Relaxed structures: Cmcm SrSn(111) on Fm-3m Rb2S(110)

2 cells of SrSn(111) on 2 of Rb2S(110), with [11-2] along [001]; the film is strained by +2.6% and −3.4% in the plane and +0.1% along its normal. The learned potential PET-MAD placed the film on the substrate, for up to three pairs of terminations. DFT then relaxed up to 6 Å on each side of the interface, with the rest of the substrate held and the rest of the film rigid, and the same atoms of each slab alone.

The interface (28 Rb, 14 S, 16 Sn and 16 Sr atoms), relaxed in r2SCAN+rVV10:
74
Lattice="0 7.7169 0 -10.9133 0 0 0 0 43.2" pbc="T T F"
Rb -8.189 1.824 6.631
Rb -2.733 1.824 6.631
Rb -8.188 5.889 6.631
Rb -2.732 5.889 6.631
S -5.465 7.713 6.863
S -0.009 7.713 6.863
S -8.192 3.857 9.308
S -2.735 3.857 9.308
Rb -5.46 1.948 9.454
Rb -0.003 1.948 9.454
Rb -5.461 5.764 9.46
Rb -0.005 5.764 9.46
S -5.457 0 12.14
S 0 0 12.14
Rb -8.185 1.929 12.14
Rb -2.728 1.929 12.14
Rb -8.185 5.788 12.14
Rb -2.728 5.788 12.14
Rb -5.457 1.929 14.868
Rb 0 1.929 14.868
S -8.185 3.858 14.868
S -2.728 3.858 14.868
Rb -5.457 5.788 14.868
Rb 0 5.788 14.868
S -5.457 0 17.596
S 0 0 17.596
Rb -8.185 1.929 17.596
Rb -2.728 1.929 17.596
Rb -8.185 5.788 17.596
Rb -2.728 5.788 17.596
S -8.16 3.853 20.246
Rb -10.898 1.903 20.277
S -2.797 3.865 20.345
Rb -0.04 5.674 20.274
Rb -5.453 5.802 20.305
Rb -5.503 1.935 20.448
Rb -8.089 5.919 22.793
S 0 7.54 22.905
Rb -2.495 1.914 23.008
Rb -8.458 1.965 23.073
Rb -2.925 5.973 23.122
S -5.598 0.346 23.425
Sr -5.327 2.441 25.744
Sr -10.706 6.641 25.71
Sn -8.36 4.157 25.947
Sn -2.779 0.356 26.278
Sr -6.035 6.649 26.298
Sr -0.586 2.749 26.774
Sn -2.956 5.208 26.778
Sn -8.425 1.375 26.899
Sn -6.46 1.454 29.04
Sn -1.049 5.335 29.026
Sr -8.741 3.993 29.266
Sr -3.304 0.098 29.402
Sr -4.249 4.023 29.846
Sr -9.749 0.178 29.872
Sn -6.547 6.489 30.11
Sn -1.1 2.635 30.19
Sn -10.019 2.845 32.298
Sn -4.562 6.703 32.298
Sr -6.843 1.455 32.501
Sr -1.386 5.314 32.501
Sr -2.363 1.528 33.198
Sr -7.82 5.386 33.198
Sn -10.089 0.163 33.413
Sn -4.632 4.022 33.413
Sn -8.12 0.305 35.63
Sn -2.663 4.164 35.63
Sr -10.391 2.839 35.769
Sr -4.935 6.698 35.769
Sr -5.841 2.899 36.452
Sr -0.384 6.758 36.452
Sn -2.698 1.46 36.598
Sn -8.155 5.318 36.598

The strained slab of Cmcm SrSn(111) alone (16 Sn and 16 Sr atoms), relaxed in r2SCAN+rVV10:
32
Lattice="0 7.7169 0 -10.9133 0 0 0 0 24" pbc="T T F"
Sn -3.034 0.199 6.682
Sr -5.328 2.606 6.742
Sn -8.491 4.057 6.682
Sr -10.784 6.464 6.742
Sr -0.759 2.645 7.429
Sr -6.216 6.503 7.429
Sn -8.507 1.317 7.617
Sn -3.051 5.175 7.617
Sn -6.555 1.445 9.825
Sn -1.099 5.303 9.825
Sr -3.363 0.086 10.035
Sr -8.82 3.944 10.035
Sr -9.757 0.143 10.692
Sr -4.3 4.002 10.692
Sn -1.146 2.603 10.923
Sn -6.602 6.462 10.923
Sn -10.075 2.839 13.069
Sn -4.618 6.697 13.069
Sr -6.899 1.449 13.272
Sr -1.442 5.307 13.272
Sr -2.419 1.521 13.969
Sr -7.875 5.38 13.969
Sn -10.144 0.157 14.184
Sn -4.688 4.015 14.184
Sn -8.175 0.299 16.402
Sn -2.718 4.157 16.402
Sr -10.447 2.833 16.54
Sr -4.99 6.691 16.54
Sr -5.896 2.893 17.223
Sr -0.44 6.751 17.223
Sn -2.754 1.454 17.369
Sn -8.21 5.312 17.369
